Relaxed structures from a DFT study of an O vacancy near the interface of amorphous ZrO2 on amorphous Al2O3

They can include metastable forms and reference structures, such as a clean host or a free molecule. Learned potentials proposed many of the starting structures, and made any amorphous part.

A periodic cell (Al104O315Zr80), relaxed in HSE06:
499
Lattice="11 11 0 -11 11 0 0 0 23.5601" pbc="T T T"
O 0.72 4.521 0.147
O 0.719 15.511 0.121
Zr 0.019 6.552 0.216
Zr 0.017 17.539 0.197
Zr 1.12 20.484 0.327
Zr 1.091 9.469 0.383
Zr -6.382 13.228 0.444
Zr 4.628 13.229 0.444
O -1.389 3.077 0.52
O 3.841 5.372 0.51
O -3.974 7.212 0.507
O 6.997 7.219 0.477
O 2.296 11.134 0.542
O -8.699 11.155 0.514
O -1.392 14.067 0.523
O 3.857 16.366 0.507
Zr -2.903 12.794 0.807
Zr 8.11 12.793 0.785
Zr 7.936 8.882 1.036
O -1.129 19.148 1.027
O -1.057 8.203 1.059
Zr -3.029 8.868 1.052
Zr -6.565 9.999 1.054
Zr 4.414 9.991 1.052
O 4.328 7.731 1.448
O -2.493 10.931 1.402
O 8.503 10.922 1.354
O 1.358 18.646 1.444
O 1.396 7.62 1.451
O -6.678 7.722 1.454
O -3.57 15.958 1.54
O -3.576 4.964 1.605
O 0.867 1.951 1.652
O 0.858 12.928 1.653
O -4.757 9.773 1.761
O 6.226 9.781 1.774
Zr -5.617 5.72 1.944
Zr 5.373 5.733 1.936
O -6.696 12.019 1.992
O 4.305 12.027 1.996
O -6.006 14.62 2.037
O 4.987 14.626 2.045
O -0.805 5.775 2.118
O -0.8 16.734 2.063
Zr 0.004 3.808 2.185
Zr -0.001 14.776 2.165
O 0.574 20.958 2.249
O 0.606 9.929 2.321
O 6.92 12.617 2.516
O -7.835 9.8 2.638
O -4.078 12.617 2.586
O 3.192 9.812 2.664
Zr -8.986 11.588 2.751
Zr 2.03 11.582 2.767
Zr -0.367 19.176 2.942
Zr -0.326 8.115 3.022
O 1.596 4.32 3.126
O -2.538 8.966 3.107
O 8.467 8.989 3.095
O 1.63 15.3 3.055
Zr 2.975 18.856 3.24
Zr 2.972 7.865 3.27
Zr -2.652 16.365 3.293
O -4.307 17.675 3.343
Zr -2.676 5.341 3.407
O 3.921 6.073 3.373
O -4.324 6.693 3.377
Zr -3.567 10.782 3.388
Zr 7.391 10.799 3.38
O 3.933 17.071 3.391
O -1.506 3.571 3.577
Zr -5.854 13.341 3.627
Zr 5.183 13.319 3.613
O -1.481 14.598 3.591
O 1.206 18.082 3.937
O 1.226 7.1 3.995
O -7.737 12.572 4.105
O 3.274 12.572 4.115
O 9.026 11.675 4.215
O 6.971 14.931 4.215
O -3.97 15.034 4.238
O -2.003 11.737 4.267
O -1.558 17.947 4.316
O -1.588 6.981 4.356
O -4.899 9.647 4.489
O 6.093 9.614 4.49
O -10.041 11.727 4.465
O 0.965 11.735 4.475
Zr 2.724 15.836 4.594
Zr 2.703 4.933 4.655
O -6.544 14.889 4.724
Zr 7.479 8.004 4.85
O 4.453 14.833 4.759
O -0.047 20.033 4.83
Zr -3.504 7.96 4.875
O -0.078 9.008 4.929
Zr 8.358 13.482 5.016
O 3.533 8.35 5.099
O -7.506 8.377 5.086
O 6.507 12.434 5.069
Zr -2.662 13.565 5.061
O -4.571 12.599 5.214
Zr -0.611 10.845 5.537
Zr 10.371 10.817 5.545
O 1.741 14.353 5.642
O 1.832 3.368 5.676
O -3.436 5.996 5.705
O 8.548 9.532 5.745
O -2.462 9.595 5.695
Zr 0.159 18.156 5.772
O -3.591 17.19 5.86
Zr -0.025 7.148 6.003
Zr -8.688 12.369 5.969
Zr 2.341 12.395 5.987
Zr 5.914 15.716 6.012
Zr -5.127 15.769 6.018
Zr -6.207 9.447 6.144
Zr 4.817 9.464 6.128
O 1.735 16.863 6.097
O 1.643 5.901 6.172
O -0.981 1.9 6.275
O -0.744 5.181 6.275
O -6.86 11.403 6.28
O 4.19 11.451 6.313
O -0.974 12.998 6.294
O 4.165 5.872 6.472
O -0.751 16.479 6.532
O 4.26 16.885 6.515
O -4.486 8.339 6.642
O -3.22 3.487 6.669
O -3.202 14.645 6.691
O -9.705 10.822 6.767
O 1.289 10.879 6.785
Zr 0.758 4.12 7.236
O 4.981 14.227 7.218
O -6.101 14.268 7.211
Zr 0.741 15.149 7.244
O 1.132 8.102 7.414
Zr -5.279 12.415 7.445
O 1.069 19.034 7.372
Zr -2.43 5.264 7.53
Zr 5.767 12.346 7.51
Zr -3.186 9.743 7.574
O 9.952 10.442 7.596
O -1.076 10.5 7.596
O -3.226 11.855 7.613
Zr -2.568 16.46 7.596
Zr 2.895 6.886 7.686
O -1.553 7.274 7.67
Zr 7.888 9.569 7.668
O 7.788 11.781 7.665
Zr 2.946 17.862 7.666
O 1.575 2.297 7.913
O -7.238 8.728 7.94
O 3.805 8.691 7.949
O 5.872 10.23 7.902
O -5.182 10.36 7.918
O 1.654 13.354 7.922
O -4.49 5.266 7.985
O -4.606 16.304 8.044
O -2.145 18.581 7.962
Zr -1.451 1.578 8.257
Zr -1.432 12.648 8.268
O -0.971 3.723 8.408
Zr 0.748 20.825 8.44
Zr 0.743 9.873 8.451
O -0.905 14.724 8.459
O 1.643 16.43 8.518
O 1.554 5.447 8.551
O -7.022 11.985 8.884
O 4.034 11.952 8.894
Zr 5.176 15.21 9.036
Zr -5.917 15.2 9.051
O -4.849 13.398 9.238
O 6.191 13.386 9.267
O 4.157 17.047 9.45
O 0.017 0.717 9.526
O 4.086 6.04 9.458
O -2.623 9.26 9.46
Zr -6.683 10.039 9.537
Zr 4.338 9.994 9.53
O 0.038 11.762 9.514
O -2.359 5.574 9.568
O -2.366 16.59 9.61
O 8.473 9.515 9.689
O 3.199 3.625 9.787
O -8.802 10.394 9.796
O 2.215 10.404 9.792
Zr -8.755 12.75 9.777
Zr 2.309 12.765 9.777
O 3.288 14.62 9.764
Zr -1.513 7.439 9.894
O 0.068 8.722 10.033
Zr -1.594 18.521 10.002
O 0.093 19.674 10.036
O -2.034 2.176 10.118
O -2.03 13.191 10.13
O -5.221 8.512 10.167
O 5.806 8.49 10.178
O 2.289 7.402 10.29
O 2.339 18.386 10.293
Zr 2.131 5.338 10.494
Zr 2.231 16.314 10.47
Zr -1.378 4.05 10.621
Zr -1.352 15.092 10.627
O 0.812 3.738 10.655
O -5.161 10.954 10.68
O 5.798 10.956 10.701
O 0.881 14.778 10.668
O -0.338 6.084 11.095
Zr -6.501 7.29 11.1
Zr 4.493 7.26 11.092
Zr -5.392 12.884 11.121
O -5.4 15.035 11.085
O 5.644 15.043 11.077
O -0.402 17.093 11.138
Zr -3.695 9.625 11.176
Zr 5.644 12.893 11.152
Zr 7.262 9.672 11.256
O 3.682 9.099 11.443
O -7.303 12.576 11.448
Zr -0.823 0.838 11.458
O -7.328 9.124 11.452
Zr -0.781 11.881 11.456
O 3.727 12.623 11.467
O -2.537 7.863 11.575
Zr 1.574 8.946 11.556
Zr 1.569 19.934 11.56
O 1.283 1.438 11.746
O 1.321 12.462 11.737
O -2.61 18.88 11.656
O -2.748 11.334 11.913
O 8.194 11.399 11.977
O -2.738 15.465 12.149
O -2.725 4.477 12.156
O 3.249 5.926 12.207
O -4.808 6.571 12.204
O 6.159 6.557 12.226
O 3.275 16.911 12.208
O -0.825 2.716 12.258
Al -4.447 4.841 12.29
O -0.017 10.129 12.28
O -0.785 13.75 12.254
Al -4.457 15.828 12.28
O -0.045 21.102 12.292
Al 0.875 3.17 12.369
Al 0.916 14.2 12.373
Al -0.211 6.289 12.866
Al -8.271 12.218 12.913
Al 2.75 12.232 12.919
O -4.522 13.092 12.931
Al -0.218 17.284 12.892
O 1.148 7.468 13.017
O 6.467 13.139 12.978
O 1.154 18.459 13.02
Al -3.423 7.363 13.103
O -4.015 9.11 13.145
O 0.676 4.784 13.221
O 6.938 9.116 13.224
Al -3.48 18.359 13.163
O 0.689 15.791 13.25
O -8.888 10.474 13.409
O 2.128 10.485 13.407
O 2.207 2.894 13.544
Al -2.878 12.333 13.502
Al 8.118 12.368 13.545
O 2.228 13.902 13.56
O -1.878 6.342 13.69
O -1.895 17.328 13.716
Al 2.756 6.598 13.813
O -6.758 11.654 13.831
O 4.254 11.653 13.841
O -1.166 11.757 13.836
Al 2.76 17.588 13.811
O 9.824 11.75 13.865
O -4.373 15.625 14.043
O -4.36 4.649 14.054
Al -2.573 4.576 14.139
O -7.436 8.193 14.136
Al 0.331 10.684 14.052
Al -2.585 15.562 14.13
Al 0.318 21.675 14.06
O 3.56 8.197 14.156
Al -7.416 10.021 14.432
Al 3.582 10.026 14.445
Al -5.366 12.524 14.405
Al 5.622 12.545 14.432
O -2.345 13.826 14.437
O -2.333 2.846 14.467
O 4.383 5.869 14.67
O -3.961 11.455 14.704
O 4.396 16.877 14.665
Al 1.521 4.08 14.843
Al -4.136 9.679 14.825
O 7.032 11.491 14.752
O 6.766 7.305 14.932
O -4.212 7.352 14.897
Al 6.847 9.723 14.877
Al 1.516 15.083 14.855
O 0.853 1.192 15.087
Al -0.769 2.123 15.099
O 0.849 12.201 15.082
Al -0.78 13.126 15.082
Al -6.083 7.548 15.18
Al 4.907 7.537 15.197
O 1.946 5.827 15.256
Al -5.59 15.621 15.301
Al 5.416 15.633 15.309
O 1.957 16.827 15.264
O -5.811 9.504 15.425
O -0.182 9.651 15.394
O -0.194 20.641 15.404
O -0.165 3.834 15.51
O 5.176 9.508 15.465
O -0.177 14.83 15.512
O -5.766 13.819 15.556
O 5.221 13.84 15.575
O -2.765 9.182 15.826
O 8.218 9.175 15.847
O -2.569 5.225 15.972
O -7.939 10.787 15.961
O 3.051 10.797 15.966
O -2.578 16.205 15.98
Al -2.786 7.312 16.071
Al -2.798 18.298 16.085
O 2.385 3.181 16.17
Al -8.816 12.328 16.224
Al 2.172 12.335 16.231
O 2.375 14.186 16.183
O -1.016 7.09 16.384
O -1.027 18.081 16.397
Al -1.679 10.427 16.535
Al 9.319 10.422 16.543
O -1.382 12.226 16.487
O 9.626 12.221 16.501
Al -0.765 5.191 16.621
Al -0.776 16.18 16.626
Al 0.052 8.468 16.684
Al 0.044 19.458 16.694
O -6.664 7.375 16.844
O 4.321 7.36 16.858
Al 2.232 6.246 16.995
Al 2.225 17.242 17
O -5.164 15.881 17.061
O 5.846 15.899 17.065
Al -6.659 10.304 17.178
Al 4.336 10.31 17.182
O 1.617 7.923 17.349
Al -5.513 13.418 17.328
Al 5.49 13.423 17.34
O 1.615 18.918 17.352
Al -3.368 4.678 17.514
O -5.722 11.743 17.454
O 5.275 11.749 17.452
Al -3.379 15.668 17.516
O 0.689 5.52 17.57
O -3.768 13.854 17.552
O 7.235 13.862 17.551
O 0.685 16.515 17.57
O -3.631 7.151 17.665
Al -2.501 12.662 17.742
Al 8.498 12.664 17.744
O -3.644 18.139 17.675
O -0.651 9.712 17.814
O -2.986 10.984 17.799
O 8.01 10.986 17.805
O -0.658 20.702 17.822
O -8.572 12.534 17.937
O 2.435 12.538 17.942
Al 2.499 3.376 17.965
Al -5.372 7.624 17.983
Al 5.617 7.623 17.994
Al 2.504 14.38 17.973
O -1.45 4.376 18.113
O 3.154 5.174 18.071
O -1.447 15.367 18.122
O 3.159 16.183 18.077
O -5.461 9.348 18.191
O 5.532 9.348 18.197
O -8.03 10.066 18.407
O 2.965 10.069 18.41
Al 4.857 4.974 18.613
O -6.641 14.158 18.563
O 4.367 14.168 18.574
Al 4.866 15.984 18.618
Al 2.112 8.658 18.888
Al -4.117 10.243 18.879
Al 6.881 10.236 18.884
Al 2.117 19.656 18.888
O 1.126 3.553 19.143
O 1.134 14.555 19.147
Al 0.109 5.064 19.247
Al 0.109 16.056 19.248
O -1.872 2.043 19.317
O -3.405 5.125 19.263
O -5.698 6.583 19.338
O 5.29 6.574 19.341
O -1.879 13.036 19.318
O -3.407 16.115 19.266
Al -2.977 6.962 19.44
Al -0.338 10.374 19.431
Al -8.358 11.509 19.444
Al 2.641 11.511 19.448
Al -2.985 17.95 19.446
Al -0.337 21.372 19.432
O -1.25 6.83 19.669
O 7.66 8.84 19.67
O -3.325 8.854 19.666
O -1.256 17.827 19.678
Al -2.22 3.823 19.769
O -10.178 11.627 19.758
O 0.82 11.63 19.757
Al -2.219 14.814 19.769
O 0.655 19.975 19.849
O 0.651 8.976 19.851
O 1.097 6.217 20.248
O 3.008 7.919 20.194
O 3.01 18.914 20.195
O -4.33 11.414 20.268
O 6.664 11.411 20.267
O 1.093 17.213 20.255
Al 0.946 2.31 20.387
Al 0.948 13.312 20.392
O -5.712 15.418 20.417
O 5.291 15.429 20.431
O -8.298 13.006 20.464
O 2.704 13.01 20.467
Al -0.005 7.548 20.64
O -1.581 10.772 20.59
O 9.412 10.767 20.579
Al -7.077 14.22 20.587
Al 3.927 14.222 20.59
Al -0.006 18.55 20.637
Al -2.765 12.26 20.705
Al 8.23 12.263 20.692
O -0.781 15.197 20.747
O -0.789 4.215 20.752
O -7.296 10.645 20.767
O 3.698 10.649 20.773
Al 2.671 6.312 21.045
O -3.222 14.005 21.016
O 7.765 14.007 20.997
Al 2.671 17.309 21.046
Al -5.243 6.062 21.115
Al 5.735 6.053 21.113
O -3.731 6.983 21.142
O -3.743 17.969 21.152
O 2.948 4.537 21.376
Al -3.772 8.714 21.366
Al 7.21 8.703 21.368
Al -7.055 8.906 21.36
Al 3.929 8.909 21.369
Al -5.759 11.289 21.44
Al 5.237 11.29 21.443
O 2.949 15.536 21.379
O -5.987 13.218 21.597
O 5.017 13.222 21.599
O -5.361 9.374 21.652
O 5.627 9.372 21.657
Al -4.661 14.434 21.823
Al 6.341 14.446 21.825
O -6.629 6.94 21.894
O 4.356 6.939 21.898
O 0.429 2.415 22.105
O 0.425 13.397 22.109
O 0.066 8.053 22.347
Al -1.529 10.623 22.344
Al 9.461 10.623 22.337
O 0.081 19.063 22.342
O -4.574 5.06 22.524
O -2.576 12.019 22.49
O 8.426 12.028 22.468
O -4.601 16.047 22.513
Al -0.673 3.858 22.569
O -2.663 9.294 22.604
O 8.325 9.295 22.59
Al -0.676 14.845 22.562
O 2.007 6.395 22.762
O 2.021 17.398 22.77
O -1.606 16.494 22.936
O -1.602 5.498 22.968
Al 2.494 4.555 23.147
O -7.847 8.892 23.06
O 3.132 8.892 23.064
O 0.013 10.928 23.082
Al 2.499 15.545 23.149
O 0.015 21.931 23.054
O -5.93 11.339 23.225
O 5.065 11.34 23.228
Al 1.261 1.554 23.482
O 2.758 2.784 23.456
Al -3.273 5.685 23.531
Al 3.505 7.092 23.537
Al 1.258 12.53 23.487
O -4.46 13.691 23.496
O 6.545 13.707 23.491
O 2.76 13.773 23.461
Al -3.287 16.708 23.475
Al 3.53 18.086 23.525
